Relaxed crystal structures

LaBi2TaO7 (Imma), relaxed in r2SCAN:
{"group": "Imma", "cell": {"a": 7.674, "b": 7.787, "c": 11.021}, "sites": [["La", "4c", 0.25, 0.25, 0.25], ["Bi", "4a", 0, 0, 0], ["Bi", "4d", 0.25, 0.25, 0.75], ["Ta", "4b", 0, 0, 0.5], ["O", "4e", 0, 0.25, 0.1285], ["O", "4e", 0, 0.25, 0.4726], ["O", "4e", 0, 0.25, 0.869], ["O", "16j", 0.1905, 0.0114, 0.6233]]}

La3Zn2Sb3O14 (R-3m), relaxed in r2SCAN:
{"group": "R-3m", "cell": {"a": 7.55, "c": 17.551}, "sites": [["La", "9e", 0.5, 0, 0], ["Sb", "9d", 0.5, 0, 0.5], ["Zn", "3a", 0, 0, 0], ["Zn", "3b", 0, 0, 0.5], ["O", "6c", 0, 0, 0.3927], ["O", "18h", 0.5371, 0.4629, 0.1463], ["O", "18h", 0.1442, 0.8558, 0.9428]]}

KLaSn2O6 (Pmn21), relaxed in r2SCAN:
{"group": "Pmn2_1", "cell": {"a": 8.08, "b": 5.764, "c": 5.712}, "sites": [["La", "2a", 0, 0.7934, 0.994], ["K", "2a", 0, 0.262, 0.5074], ["Sn", "4b", 0.2497, 0.7432, 0.5047], ["O", "2a", 0, 0.225, 0.0538], ["O", "2a", 0, 0.741, 0.4182], ["O", "4b", 0.2194, 0.014, 0.7414], ["O", "4b", 0.2934, 0.459, 0.297]]}

LaCd2SbO6 (Pc), relaxed in r2SCAN:
{"group": "Pn", "cell": {"a": 5.627, "b": 5.831, "c": 8.159, "beta": 89.73}, "sites": [["La", "2a", 0.987, 0.8009, 0.25], ["Cd", "2a", 0.0139, 0.7035, 0.7612], ["Cd", "2a", 0.0008, 0.2564, 0.004], ["Sb", "2a", 0.5016, 0.7467, 0.0006], ["O", "2a", 0.1231, 0.1992, 0.272], ["O", "2a", 0.8953, 0.316, 0.7301], ["O", "2a", 0.6688, 0.0376, 0.0707], ["O", "2a", 0.3216, 0.4743, 0.9283], ["O", "2a", 0.2129, 0.9315, 0.9482], ["O", "2a", 0.7928, 0.573, 0.0488]]}

Pb2La2O7 (Fd-3m), relaxed in r2SCAN:
{"group": "Fd-3m", "origin": 2, "cell": {"a": 11.011}, "sites": [["La", "16d", 0.5, 0.5, 0.5], ["Pb", "16c", 0, 0, 0], ["O", "48f", 0.3389, 0.125, 0.125], ["O", "8b", 0.375, 0.375, 0.375]]}

NaLaGe2O6 (Pmn21), relaxed in r2SCAN:
{"group": "Pmn2_1", "cell": {"a": 7.493, "b": 5.322, "c": 5.336}, "sites": [["La", "2a", 0, 0.7558, 0.998], ["Na", "2a", 0, 0.2605, 0.5041], ["Ge", "4b", 0.2504, 0.75, 0.4997], ["O", "2a", 0, 0.2475, 0.0572], ["O", "2a", 0, 0.747, 0.4524], ["O", "4b", 0.2209, 0.0149, 0.7346], ["O", "4b", 0.2754, 0.4903, 0.2596]]}

La2Cd3Sn3O12 (P-1), relaxed in r2SCAN:
{"group": "P-1", "cell": {"a": 5.655, "b": 5.708, "c": 8.24, "alpha": 90.82, "beta": 90.03, "gamma": 88.83}, "sites": [["La", "2i", 0.9835, 0.0484, 0.2418], ["Cd", "2i", 0.5106, 0.4757, 0.7541], ["Cd", "1c", 0, 0.5, 0], ["Sn", "1d", 0.5, 0, 0], ["Sn", "1g", 0, 0.5, 0.5], ["Sn", "1f", 0.5, 0, 0.5], ["O", "2i", 0.1013, 0.4753, 0.2678], ["O", "2i", 0.5776, 0.0754, 0.745], ["O", "2i", 0.674, 0.2916, 0.0729], ["O", "2i", 0.1845, 0.1621, 0.9795], ["O", "2i", 0.6976, 0.2947, 0.4333], ["O", "2i", 0.1861, 0.1845, 0.5328]]}

La2Cd3Sn3O12 (P1), relaxed in r2SCAN:
{"group": "P1", "cell": {"a": 5.634, "b": 5.795, "c": 8.115, "alpha": 90.66, "beta": 89.57, "gamma": 90.22}, "sites": [["La", "1a", 0.987, 0.801, 0.243], ["La", "1a", 0.4876, 0.2013, 0.7605], ["Cd", "1a", 0.011, 0.6971, 0.7639], ["Cd", "1a", 0.5087, 0.2902, 0.2452], ["Cd", "1a", -0.0008, 0.2526, 0.0037], ["Sn", "1a", 0.4989, 0.7427, 0.5027], ["Sn", "1a", 0.5022, 0.7439, 0.0013], ["Sn", "1a", -0.0007, 0.2535, 0.5015], ["O", "1a", 0.121, 0.206, 0.271], ["O", "1a", 0.8945, 0.305, 0.7345], ["O", "1a", 0.6158, 0.7832, 0.7447], ["O", "1a", 0.4015, 0.6989, 0.2575], ["O", "1a", 0.6709, 0.0468, 0.0603], ["O", "1a", 0.3355, 0.4439, 0.9583], ["O", "1a", 0.2045, 0.9211, 0.9463], ["O", "1a", 0.8094, 0.5816, 0.0413], ["O", "1a", 0.2036, 0.9515, 0.5651], ["O", "1a", 0.7834, 0.5307, 0.431], ["O", "1a", 0.7017, 0.0373, 0.4437], ["O", "1a", 0.2911, 0.4637, 0.5664]]}

LaCd2SbO6 (P42/n), relaxed in r2SCAN:
{"group": "P4_2/n", "origin": 2, "cell": {"a": 8.1, "c": 8.17}, "sites": [["La", "4e", 0.25, 0.75, 0.7738], ["Cd", "2a", 0.25, 0.25, 0.25], ["Cd", "2b", 0.25, 0.25, 0.75], ["Cd", "4c", 0, 0, 0], ["Sb", "4d", 0, 0, 0.5], ["O", "8g", 0.9597, 0.5733, 0.2287], ["O", "8g", 0.7717, 0.9637, 0.5847], ["O", "8g", 0.7343, 0.0693, 0.9729]]}

LaCd2SbO6 (P-1), relaxed in r2SCAN:
{"group": "P-1", "cell": {"a": 5.671, "b": 5.756, "c": 8.247, "alpha": 90.6, "beta": 90.11, "gamma": 87.98}, "sites": [["La", "2i", 0.9861, 0.0485, 0.2486], ["Cd", "2i", 0.5055, 0.4695, 0.7442], ["Cd", "1c", 0, 0.5, 0], ["Sb", "1d", 0.5, 0, 0], ["Sb", "1g", 0, 0.5, 0.5], ["Cd", "1f", 0.5, 0, 0.5], ["O", "2i", 0.1079, 0.4695, 0.2698], ["O", "2i", 0.5853, 0.0831, 0.7716], ["O", "2i", 0.6686, 0.2788, 0.0802], ["O", "2i", 0.1902, 0.1645, 0.977], ["O", "2i", 0.716, 0.3273, 0.4342], ["O", "2i", 0.1582, 0.1936, 0.5391]]}

LaCd2SbO6 (P21), relaxed in r2SCAN:
{"group": "P2_1", "cell": {"a": 5.679, "b": 5.768, "c": 8.182, "beta": 89.87}, "sites": [["La", "2a", 0.7345, 0.05, -0.0009], ["Cd", "2a", 0.7476, 0.9682, 0.5065], ["Cd", "2a", 0.7549, 0.5018, 0.7315], ["Sb", "2a", 0.2502, 0.0007, 0.743], ["O", "2a", 0.8524, 0.4639, 0.0197], ["O", "2a", 0.6351, 0.584, 0.4776], ["O", "2a", 0.4377, 0.2731, 0.8205], ["O", "2a", 0.0985, 0.6982, 0.688], ["O", "2a", 0.9458, 0.1592, 0.7061], ["O", "2a", 0.5297, 0.8095, 0.8055]]}
